Relaxed surfaces of Si (P63/mmc)

Miller indices refer to the conventional cell with roughly a = 3.8 Å, c = 6.3 Å. A slab's termination, or an adsorbate's site, needn't be the most stable one. Unless it was free, the lattice is the bulk crystal's, which may come from another functional.

A (10-10) slab (Si20), relaxed in r2SCAN:
20
Lattice="3.8289 0 0 0 6.3378 0 0 0 28.0889" pbc="T T F"
Si 1.914 0.487 7.038
Si 1.914 2.682 7.038
Si 0 3.581 7.935
Si 0 5.925 7.935
Si 0 0.406 10.167
Si 0 2.763 10.167
Si 1.914 3.568 11.276
Si 1.914 5.938 11.276
Si 1.914 0.402 13.49
Si 1.914 2.767 13.49
Si 0 3.57 14.599
Si 0 5.936 14.599
Si 0 0.399 16.813
Si 0 2.77 16.813
Si 1.914 3.575 17.922
Si 1.914 5.932 17.922
Si 1.914 0.413 20.154
Si 1.914 2.756 20.154
Si 0 3.656 21.051
Si 0 5.851 21.051

A (21-30) slab (Si36), relaxed in r2SCAN:
36
Lattice="6.3378 0 0 0 10.1302 0 0 0 24.5819" pbc="T T F"
Si 3.634 0.341 7.377
Si 5.873 0.341 7.377
Si 0.486 4.771 7.888
Si 2.683 4.771 7.888
Si 3.593 2.603 8.177
Si 5.914 2.603 8.177
Si 0.408 8.796 8.842
Si 2.761 8.796 8.842
Si 3.573 6.556 9.182
Si 5.934 6.556 9.182
Si 0.399 2.072 10.308
Si 2.77 2.072 10.308
Si 3.567 10.008 10.708
Si 5.939 10.008 10.708
Si 0.396 5.884 11.351
Si 2.773 5.884 11.351
Si 3.573 3.71 11.783
Si 5.934 3.71 11.783
Si 0.404 9.314 12.799
Si 2.765 9.314 12.799
Si 3.565 7.14 13.23
Si 5.942 7.14 13.23
Si 0.398 3.016 13.874
Si 2.77 3.016 13.874
Si 3.568 0.822 14.274
Si 5.939 0.822 14.274
Si 0.404 6.468 15.4
Si 2.765 6.468 15.4
Si 3.577 4.228 15.74
Si 5.93 4.228 15.74
Si 0.424 0.291 16.405
Si 2.745 0.291 16.405
Si 3.655 8.254 16.694
Si 5.852 8.254 16.694
Si 0.465 2.554 17.205
Si 2.704 2.554 17.205

A (20-21) slab (Si56), relaxed in r2SCAN:
56
Lattice="7.6577 0 0 1.9144 13.1022 0 0 0 24.2108" pbc="T T F"
Si 1.99 0.029 6.837
Si 5.714 2.603 7.197
Si 6.451 9.876 7.182
Si 5.737 0.367 7.362
Si 1.911 12.212 7.629
Si 8.65 10.086 7.7
Si 5.822 12.087 7.705
Si 1.907 2.029 7.854
Si 1.885 6.224 8.133
Si 7.549 2.902 8.642
Si 3.903 2.912 8.661
Si 5.745 6.226 8.91
Si 1.881 8.412 9.054
Si 5.814 8.552 9.074
Si 3.697 5.195 9.237
Si 7.775 5.17 9.266
Si 1.867 12.391 10.033
Si 5.767 12.374 10.065
Si 3.818 9.067 10.226
Si 7.691 8.97 10.434
Si 3.849 1.567 10.623
Si 7.603 1.584 10.608
Si 3.808 11.34 10.856
Si 7.661 11.291 10.951
Si 3.85 5.421 11.623
Si 7.654 5.398 11.659
Si 1.896 2.093 11.8
Si 5.729 2.026 11.976
Si 3.853 7.718 12.181
Si 7.686 7.651 12.356
Si 1.928 4.346 12.498
Si 5.731 4.323 12.533
Si 3.835 11.555 13.205
Si 7.687 11.506 13.3
Si 1.978 8.161 13.549
Si 5.733 8.177 13.533
Si 1.89 0.774 13.722
Si 5.763 0.677 13.93
Si 1.971 10.455 14.124
Si 5.729 10.472 14.091
Si 5.884 4.549 14.919
Si 1.806 4.574 14.891
Si 3.767 1.192 15.082
Si 7.7 1.332 15.103
Si 3.837 3.518 15.247
Si 2.033 6.842 15.514
Si 5.678 6.833 15.495
Si 7.697 3.521 16.024
Si 7.674 7.715 16.303
Si 1.927 10.634 16.528
Si 5.674 10.76 16.452
Si 2.846 12.76 16.456
Si 3.844 9.377 16.794
Si 3.868 7.141 16.96
Si 5.045 12.971 16.975
Si 7.592 9.716 17.32

A (10-13) slab (Si56), relaxed in r2SCAN:
56
Lattice="3.8289 0 0 0 23.5902 0 0 0 26.2726" pbc="T T F"
Si 1.914 2.611 6.938
Si 1.914 19.632 7.138
Si 0 1.458 7.522
Si 0 18.609 8.025
Si 0 7.966 8.146
Si 1.914 6.622 8.497
Si 1.914 11.629 8.463
Si 1.914 21.595 8.55
Si 0 22.98 8.523
Si 1.914 4.174 8.736
Si 0 10.263 8.681
Si 0 16.742 9.391
Si 0 3.54 10.001
Si 1.914 15.573 10.23
Si 0 1.077 10.383
Si 1.914 13.039 10.484
Si 0 8.895 10.645
Si 0 19.072 10.564
Si 1.914 20.45 10.598
Si 1.914 7.557 10.69
Si 1.914 0.575 11.703
Si 0 12.602 11.836
Si 0 4.71 12.084
Si 1.914 6.008 12.399
Si 1.914 16.58 12.416
Si 0 10.28 12.535
Si 1.914 21.895 12.471
Si 0 17.91 12.602
Si 1.914 1.914 13.67
Si 1.914 9.544 13.737
Si 0 21.519 13.802
Si 0 3.244 13.857
Si 0 13.816 13.873
Si 1.914 15.114 14.189
Si 1.914 7.222 14.437
Si 0 19.249 14.57
Si 1.914 10.929 15.628
Si 0 12.267 15.583
Si 1.914 0.752 15.709
Si 0 22.964 15.675
Si 0 6.785 15.789
Si 1.914 18.747 15.889
Si 0 4.251 16.042
Si 1.914 16.284 16.272
Si 1.914 3.082 16.882
Si 0 15.65 17.536
Si 1.914 9.561 17.591
Si 1.914 20.434 17.75
Si 0 21.819 17.723
Si 0 8.195 17.81
Si 0 13.202 17.775
Si 1.914 11.858 18.127
Si 1.914 1.215 18.248
Si 1.914 18.366 18.751
Si 0 0.192 19.134
Si 0 17.213 19.335

A (10-12) slab (Si28), relaxed in r2SCAN:
28
Lattice="3.8289 0 0 0 9.1733 0 0 0 28.8076" pbc="T T F"
Si 1.914 1.96 6.914
Si 1.914 4.396 7.588
Si 0 5.703 7.87
Si 0 1.082 8.066
Si 0 7.9 8.947
Si 1.914 3.808 9.894
Si 0 2.451 10.019
Si 1.914 7.673 10.352
Si 1.914 5.566 11.446
Si 0 1.403 12.08
Si 1.914 0.06 12.165
Si 0 5.281 12.796
Si 0 3.099 13.731
Si 1.914 8.221 14.281
Si 0 6.898 14.526
Si 1.914 2.846 15.077
Si 1.914 0.664 16.012
Si 0 5.885 16.642
Si 1.914 4.542 16.727
Si 0 0.379 17.362
Si 0 7.445 18.455
Si 1.914 3.494 18.788
Si 0 2.137 18.914
Si 1.914 7.219 19.86
Si 1.914 4.863 20.742
Si 1.914 0.242 20.937
Si 0 1.549 21.22
Si 0 3.985 21.893

A (11-20) slab (Si28), relaxed in r2SCAN:
28
Lattice="6.3378 0 0 0 6.6318 0 0 0 27.121" pbc="T T F"
Si 0.469 3.364 7.591
Si 2.7 3.364 7.591
Si 3.573 5.409 8.627
Si 5.934 5.409 8.627
Si 0.415 1.162 8.688
Si 2.754 1.162 8.688
Si 3.559 2.189 10.671
Si 5.947 2.189 10.671
Si 0.395 4.448 10.653
Si 2.774 4.448 10.653
Si 0.401 1.101 12.606
Si 2.768 1.101 12.606
Si 3.569 5.523 12.6
Si 5.937 5.523 12.6
Si 3.57 2.215 14.515
Si 5.937 2.215 14.515
Si 0.4 4.425 14.522
Si 2.768 4.425 14.522
Si 0.391 1.127 16.45
Si 2.778 1.127 16.45
Si 3.564 5.499 16.468
Si 5.943 5.499 16.468
Si 3.584 2.153 18.433
Si 5.923 2.153 18.433
Si 0.404 4.539 18.494
Si 2.765 4.539 18.494
Si 3.637 6.584 19.53
Si 5.869 6.584 19.53

A (10-10) slab (Si28), relaxed in r2SCAN with the first 8 atoms held:
28
Lattice="3.8289 0 0 0 6.3378 0 0 0 34.7207" pbc="T T F"
Si 0 3.569 14.597
Si 0 5.938 14.597
Si 0 0.4 16.808
Si 0 2.769 16.808
Si 1.914 3.569 17.913
Si 1.914 5.938 17.913
Si 1.914 0.4 20.124
Si 1.914 2.769 20.124
Si 1.914 0.487 7.038
Si 1.914 2.682 7.038
Si 0 3.581 7.935
Si 0 5.925 7.935
Si 0 0.406 10.167
Si 0 2.763 10.167
Si 1.914 3.568 11.276
Si 1.914 5.938 11.276
Si 1.914 0.402 13.49
Si 1.914 2.767 13.49
Si 0 3.57 21.23
Si 0 5.936 21.23
Si 0 0.399 23.445
Si 0 2.77 23.445
Si 1.914 3.575 24.554
Si 1.914 5.932 24.554
Si 1.914 0.413 26.786
Si 1.914 2.756 26.786
Si 0 3.656 27.683
Si 0 5.851 27.683

A (21-30) slab (Si52), relaxed in r2SCAN with the first 20 atoms held:
52
Lattice="6.3378 0 0 0 10.1302 0 0 0 29.595" pbc="T T F"
Si 3.569 3.618 11.873
Si 5.938 3.618 11.873
Si 0.4 9.407 12.709
Si 2.769 9.407 12.709
Si 3.569 7.236 13.126
Si 5.938 7.236 13.126
Si 0.4 2.894 13.962
Si 2.769 2.894 13.962
Si 3.569 0.724 14.38
Si 5.938 0.724 14.38
Si 0.4 6.512 15.215
Si 2.769 6.512 15.215
Si 3.569 4.342 15.633
Si 5.938 4.342 15.633
Si 0.4 0 16.469
Si 2.769 0 16.469
Si 3.569 7.959 16.886
Si 5.938 7.959 16.886
Si 0.4 3.618 17.722
Si 2.769 3.618 17.722
Si 3.635 0.321 7.376
Si 5.872 0.321 7.376
Si 0.485 4.766 7.829
Si 2.684 4.766 7.829
Si 3.592 2.605 8.139
Si 5.915 2.605 8.139
Si 0.408 8.757 8.832
Si 2.761 8.757 8.832
Si 3.569 6.5 9.193
Si 5.938 6.5 9.193
Si 0.399 2.1 10.273
Si 2.77 2.1 10.273
Si 3.574 10.052 10.632
Si 5.932 10.052 10.632
Si 0.392 5.82 11.375
Si 2.777 5.82 11.375
Si 3.561 1.416 18.22
Si 5.946 1.416 18.22
Si 0.406 7.314 18.963
Si 2.763 7.314 18.963
Si 3.568 5.135 19.322
Si 5.939 5.135 19.322
Si 0.4 0.736 20.402
Si 2.769 0.736 20.402
Si 3.577 8.609 20.763
Si 5.93 8.609 20.763
Si 0.423 4.631 21.456
Si 2.746 4.631 21.456
Si 3.654 2.47 21.766
Si 5.853 2.47 21.766
Si 0.466 6.915 22.219
Si 2.703 6.915 22.219

A (10-10) slab (Si20), relaxed in r2SCAN+rVV10:
20
Lattice="3.8224 0 0 0 6.3297 0 0 0 28.0644" pbc="T T F"
Si 1.911 0.484 7.031
Si 1.911 2.681 7.031
Si 0 3.577 7.931
Si 0 5.917 7.931
Si 0 0.406 10.159
Si 0 2.759 10.159
Si 1.911 3.564 11.267
Si 1.911 5.931 11.267
Si 1.911 0.401 13.479
Si 1.911 2.764 13.479
Si 0 3.566 14.586
Si 0 5.928 14.586
Si 0 0.399 16.797
Si 0 2.766 16.797
Si 1.911 3.571 17.905
Si 1.911 5.924 17.905
Si 1.911 0.412 20.133
Si 1.911 2.752 20.133
Si 0 3.649 21.034
Si 0 5.846 21.034

A (21-30) slab (Si36), relaxed in r2SCAN+rVV10:
36
Lattice="6.3297 0 0 0 10.113 0 0 0 24.5634" pbc="T T F"
Si 3.627 0.337 7.368
Si 5.868 0.337 7.368
Si 0.484 4.763 7.884
Si 2.681 4.763 7.884
Si 3.587 2.597 8.172
Si 5.907 2.597 8.172
Si 0.407 8.78 8.836
Si 2.757 8.78 8.836
Si 3.568 6.545 9.177
Si 5.926 6.545 9.177
Si 0.398 2.067 10.303
Si 2.767 2.067 10.303
Si 3.563 9.988 10.703
Si 5.932 9.988 10.703
Si 0.396 5.877 11.342
Si 2.769 5.877 11.342
Si 3.568 3.706 11.773
Si 5.926 3.706 11.773
Si 0.403 9.297 12.791
Si 2.761 9.297 12.791
Si 3.561 7.126 13.221
Si 5.934 7.126 13.221
Si 0.398 3.015 13.861
Si 2.767 3.015 13.861
Si 3.563 0.823 14.261
Si 5.932 0.823 14.261
Si 0.404 6.457 15.386
Si 2.761 6.457 15.386
Si 3.572 4.222 15.727
Si 5.922 4.222 15.727
Si 0.422 0.293 16.391
Si 2.743 0.293 16.391
Si 3.649 8.24 16.68
Si 5.846 8.24 16.68
Si 0.462 2.552 17.195
Si 2.703 2.552 17.195

A (20-21) slab (Si56), relaxed in r2SCAN+rVV10:
56
Lattice="7.6447 0 0 1.9112 13.085 0 0 0 24.193" pbc="T T F"
Si 1.983 0.031 6.83
Si 5.703 2.613 7.185
Si 6.429 9.862 7.168
Si 5.724 0.374 7.362
Si 1.905 12.197 7.625
Si 8.628 10.073 7.692
Si 5.809 12.072 7.698
Si 1.905 2.027 7.854
Si 1.888 6.215 8.123
Si 7.534 2.898 8.637
Si 3.9 2.909 8.66
Si 5.737 6.219 8.897
Si 1.877 8.401 9.044
Si 5.803 8.542 9.064
Si 3.692 5.187 9.241
Si 7.765 5.164 9.252
Si 1.864 12.377 10.027
Si 5.758 12.359 10.057
Si 3.81 9.056 10.218
Si 7.677 8.958 10.426
Si 3.842 1.564 10.617
Si 7.586 1.583 10.601
Si 3.802 11.325 10.849
Si 7.649 11.276 10.944
Si 3.841 5.414 11.619
Si 7.641 5.394 11.641
Si 1.89 2.094 11.793
Si 5.717 2.025 11.969
Si 3.848 7.709 12.17
Si 7.675 7.64 12.346
Si 1.924 4.34 12.498
Si 5.724 4.32 12.52
Si 3.827 11.544 13.195
Si 7.674 11.494 13.29
Si 1.979 8.151 13.538
Si 5.723 8.17 13.522
Si 1.888 0.776 13.713
Si 5.755 0.678 13.921
Si 1.967 10.442 14.112
Si 5.718 10.46 14.082
Si 5.873 4.547 14.898
Si 1.8 4.57 14.887
Si 3.762 1.192 15.075
Si 7.688 1.334 15.095
Si 3.828 3.515 15.242
Si 2.031 6.836 15.502
Si 5.665 6.825 15.479
Si 7.677 3.519 16.016
Si 7.66 7.707 16.285
Si 5.667 10.748 16.441
Si 2.848 12.747 16.447
Si 1.926 10.622 16.514
Si 3.841 9.36 16.777
Si 3.862 7.121 16.954
Si 5.047 12.958 16.971
Si 7.582 9.703 17.309

A (11-20) slab (Si28), relaxed in r2SCAN+rVV10:
28
Lattice="6.3297 0 0 0 6.6205 0 0 0 25.1871" pbc="T T F"
Si 3.597 2.103 6.704
Si 0.432 4.498 6.704
Si 5.748 2.524 7.282
Si 2.583 4.077 7.282
Si 2.791 1.128 8.706
Si 5.956 5.473 8.706
Si 0.442 1.057 8.751
Si 3.606 5.544 8.751
Si 3.578 2.193 10.653
Si 5.942 2.195 10.666
Si 0.414 4.408 10.653
Si 2.778 4.406 10.666
Si 0.417 1.083 12.58
Si 2.783 1.107 12.58
Si 3.582 5.518 12.58
Si 5.948 5.494 12.58
Si 3.578 2.193 14.508
Si 5.942 2.195 14.495
Si 0.414 4.408 14.508
Si 2.778 4.406 14.495
Si 0.442 1.057 16.41
Si 3.606 5.544 16.41
Si 2.791 1.128 16.455
Si 5.956 5.473 16.455
Si 5.748 2.524 17.879
Si 2.583 4.077 17.879
Si 3.597 2.103 18.457
Si 0.432 4.498 18.457

A (0001) slab (Si8), relaxed in r2SCAN+rVV10:
8
Lattice="3.8224 0 0 -1.9112 3.3103 0 0 0 24.0139" pbc="T T F"
Si 0 2.207 6.954
Si 1.911 1.103 7.62
Si 1.911 1.103 10.035
Si 0 2.207 10.823
Si 0 2.207 13.191
Si 1.911 1.103 13.978
Si 1.911 1.103 16.394
Si 0 2.207 17.06

A (10-13) slab (Si56), relaxed in r2SCAN+rVV10:
56
Lattice="3.8224 0 0 0 23.5529 0 0 0 26.2556" pbc="T T F"
Si 1.911 2.611 6.93
Si 1.911 19.603 7.133
Si 0 1.457 7.518
Si 0 18.579 8.02
Si 0 7.958 8.139
Si 1.911 6.614 8.491
Si 1.911 11.623 8.456
Si 1.911 21.561 8.547
Si 0 22.944 8.521
Si 1.911 4.171 8.73
Si 0 10.256 8.677
Si 0 16.715 9.387
Si 0 3.537 9.993
Si 1.911 15.548 10.228
Si 0 1.078 10.374
Si 1.911 13.023 10.479
Si 0 8.891 10.639
Si 0 19.04 10.559
Si 1.911 20.417 10.594
Si 1.911 7.552 10.682
Si 1.911 0.578 11.693
Si 0 12.588 11.831
Si 0 4.707 12.071
Si 1.911 6.003 12.389
Si 1.911 16.556 12.411
Si 0 10.272 12.529
Si 1.911 21.863 12.462
Si 0 17.886 12.599
Si 1.911 1.916 13.657
Si 1.911 9.531 13.726
Si 0 3.246 13.844
Si 0 21.492 13.794
Si 0 13.799 13.866
Si 1.911 15.096 14.185
Si 1.911 7.214 14.425
Si 0 19.225 14.562
Si 1.911 10.912 15.617
Si 0 12.25 15.573
Si 1.911 0.762 15.697
Si 0 22.938 15.662
Si 0 6.779 15.777
Si 1.911 18.724 15.881
Si 0 4.254 16.027
Si 1.911 16.265 16.262
Si 1.911 3.088 16.868
Si 0 15.631 17.526
Si 1.911 9.546 17.579
Si 1.911 20.411 17.735
Si 0 21.794 17.709
Si 0 8.18 17.799
Si 0 13.189 17.764
Si 1.911 11.844 18.116
Si 1.911 1.223 18.235
Si 1.911 18.345 18.737
Si 0 0.199 19.123
Si 0 17.191 19.325

A (10-12) slab (Si28), relaxed in r2SCAN+rVV10:
28
Lattice="3.8224 0 0 0 9.1595 0 0 0 28.7857" pbc="T T F"
Si 1.911 1.954 6.905
Si 1.911 4.385 7.577
Si 0 5.691 7.877
Si 0 1.08 8.06
Si 0 7.891 8.941
Si 1.911 3.805 9.887
Si 0 2.447 10.013
Si 1.911 7.666 10.345
Si 1.911 5.562 11.437
Si 0 1.404 12.074
Si 1.911 0.062 12.156
Si 0 5.277 12.786
Si 0 3.099 13.721
Si 1.911 8.213 14.27
Si 0 6.891 14.515
Si 1.911 2.846 15.065
Si 1.911 0.667 15.999
Si 0 5.883 16.629
Si 1.911 4.54 16.712
Si 0 0.383 17.349
Si 0 7.438 18.44
Si 1.911 3.497 18.772
Si 0 2.14 18.899
Si 1.911 7.213 19.845
Si 1.911 4.864 20.725
Si 1.911 0.254 20.909
Si 0 1.56 21.208
Si 0 3.99 21.881

A (11-20) slab (Si28), relaxed in r2SCAN+rVV10:
28
Lattice="6.3297 0 0 0 6.6205 0 0 0 27.0982" pbc="T T F"
Si 3.631 6.571 7.585
Si 5.864 6.571 7.585
Si 0.403 4.529 8.62
Si 2.762 4.529 8.62
Si 3.578 2.15 8.682
Si 5.916 2.15 8.682
Si 3.559 5.489 10.645
Si 5.935 5.489 10.645
Si 0.39 1.125 10.664
Si 2.775 1.125 10.664
Si 3.565 2.211 12.596
Si 5.929 2.211 12.596
Si 0.4 4.417 12.589
Si 2.765 4.417 12.589
Si 0.401 1.099 14.503
Si 2.764 1.099 14.503
Si 3.565 5.513 14.509
Si 5.929 5.513 14.509
Si 3.555 2.186 16.434
Si 5.94 2.186 16.434
Si 0.395 4.442 16.453
Si 2.77 4.442 16.453
Si 0.413 1.16 18.416
Si 2.751 1.16 18.416
Si 3.568 5.402 18.478
Si 5.926 5.402 18.478
Si 0.466 3.359 19.513
Si 2.699 3.359 19.513

A (10-10) slab (Si28), relaxed in r2SCAN+rVV10 with the first 8 atoms held:
28
Lattice="3.8224 0 0 0 6.3297 0 0 0 34.6849" pbc="T T F"
Si 0 3.565 14.584
Si 0 5.93 14.584
Si 0 0.4 16.791
Si 0 2.765 16.791
Si 1.911 3.565 17.894
Si 1.911 5.93 17.894
Si 1.911 0.4 20.101
Si 1.911 2.765 20.101
Si 1.911 0.484 7.031
Si 1.911 2.681 7.031
Si 0 3.577 7.931
Si 0 5.917 7.931
Si 0 0.406 10.159
Si 0 2.759 10.159
Si 1.911 3.564 11.267
Si 1.911 5.931 11.267
Si 1.911 0.401 13.479
Si 1.911 2.764 13.479
Si 0 3.566 21.206
Si 0 5.928 21.206
Si 0 0.399 23.418
Si 0 2.766 23.418
Si 1.911 3.571 24.525
Si 1.911 5.924 24.525
Si 1.911 0.412 26.754
Si 1.911 2.752 26.754
Si 0 3.649 27.654
Si 0 5.846 27.654

A (21-30) slab (Si52), relaxed in r2SCAN+rVV10 with the first 20 atoms held:
52
Lattice="6.3297 0 0 0 10.113 0 0 0 29.568" pbc="T T F"
Si 3.565 3.612 11.865
Si 5.93 3.612 11.865
Si 0.4 9.391 12.699
Si 2.765 9.391 12.699
Si 3.565 7.224 13.116
Si 5.93 7.224 13.116
Si 0.4 2.889 13.95
Si 2.765 2.889 13.95
Si 3.565 0.722 14.367
Si 5.93 0.722 14.367
Si 0.4 6.501 15.201
Si 2.765 6.501 15.201
Si 3.565 4.334 15.618
Si 5.93 4.334 15.618
Si 0.4 0 16.452
Si 2.765 0 16.452
Si 3.565 7.946 16.869
Si 5.93 7.946 16.869
Si 0.4 3.612 17.703
Si 2.765 3.612 17.703
Si 3.628 0.317 7.368
Si 5.866 0.317 7.368
Si 0.483 4.759 7.821
Si 2.682 4.759 7.821
Si 3.586 2.6 8.132
Si 5.909 2.6 8.132
Si 0.407 8.739 8.826
Si 2.757 8.739 8.826
Si 3.565 6.488 9.189
Si 5.93 6.488 9.189
Si 0.398 2.097 10.265
Si 2.767 2.097 10.265
Si 3.57 10.033 10.624
Si 5.925 10.033 10.624
Si 0.391 5.811 11.368
Si 2.773 5.811 11.368
Si 3.556 1.413 18.2
Si 5.938 1.413 18.2
Si 0.405 7.303 18.944
Si 2.76 7.303 18.944
Si 3.563 5.127 19.303
Si 5.932 5.127 19.303
Si 0.4 0.736 20.379
Si 2.765 0.736 20.379
Si 3.572 8.598 20.742
Si 5.922 8.598 20.742
Si 0.421 4.624 21.436
Si 2.744 4.624 21.436
Si 3.648 2.465 21.747
Si 5.847 2.465 21.747
Si 0.463 6.906 22.2
Si 2.702 6.906 22.2
